Relaxed structures from a DFT study of the reaction NO* → N* + O* on Mo(110) precovered with 10.7 O per nm²

They can include metastable forms and reference structures, such as a clean host or a free molecule. Learned potentials proposed many of the starting structures, and made any amorphous part.

A slab (Mo64O12), relaxed in rev-vdW-DF2 with the first 32 atoms held:
76
Lattice="10.9074 0 0 -3.6358 10.2836 0 0 0 22.5" pbc="T T F"
Mo 0 0 6
Mo 2.727 0 6
Mo 5.454 0 6
Mo 8.181 0 6
Mo -0.909 2.571 6
Mo 1.818 2.571 6
Mo 4.545 2.571 6
Mo 7.272 2.571 6
Mo -1.818 5.142 6
Mo 0.909 5.142 6
Mo 3.636 5.142 6
Mo 6.363 5.142 6
Mo -2.727 7.713 6
Mo 0 7.713 6
Mo 2.727 7.713 6
Mo 5.454 7.713 6
Mo 0.909 1.285 8.226
Mo 3.636 1.285 8.226
Mo 6.363 1.285 8.226
Mo 9.089 1.285 8.226
Mo 0 3.856 8.226
Mo 2.727 3.856 8.226
Mo 5.454 3.856 8.226
Mo 8.181 3.856 8.226
Mo -0.909 6.427 8.226
Mo 1.818 6.427 8.226
Mo 4.545 6.427 8.226
Mo 7.272 6.427 8.226
Mo -1.818 8.998 8.226
Mo 0.909 8.998 8.226
Mo 3.636 8.998 8.226
Mo 6.363 8.998 8.226
Mo 7.309 2.543 10.446
Mo -0.883 2.555 10.41
Mo 1.832 2.545 10.457
Mo 4.57 2.549 10.465
Mo -1.794 5.111 10.489
Mo 0.92 5.122 10.473
Mo 3.657 5.119 10.489
Mo 6.4 5.106 10.481
Mo -2.699 7.695 10.476
Mo 0.01 7.707 10.489
Mo 2.74 7.701 10.483
Mo 5.475 7.701 10.482
Mo -3.61 10.274 10.47
Mo -0.882 10.264 10.46
Mo 1.833 10.277 10.49
Mo 4.574 10.277 10.463
Mo 0.89 1.289 12.584
Mo 8.349 3.755 12.645
Mo 2.848 3.859 12.649
Mo 6.411 1.186 12.659
Mo 9.114 1.235 12.668
Mo 3.635 1.295 12.741
Mo 5.648 3.734 12.724
Mo 0.176 3.831 12.665
Mo 4.677 6.339 12.727
Mo 7.394 6.349 12.732
Mo -0.775 6.416 12.732
Mo 1.933 6.414 12.737
Mo 3.678 8.897 12.725
Mo 6.383 8.862 12.656
Mo 0.951 8.951 12.739
Mo -1.829 8.989 12.754
O 8.736 5.312 13.844
O 7.791 0.318 13.86
O 2.143 0.417 13.863
O 5 0.362 13.873
O 4.16 2.935 13.861
O 0.539 5.387 13.889
O 3.247 5.436 13.885
O 6.015 5.365 13.889
O 2.27 8.025 13.942
O 5.009 7.987 13.9
O 7.691 8.019 13.903
O -0.486 8.051 13.92
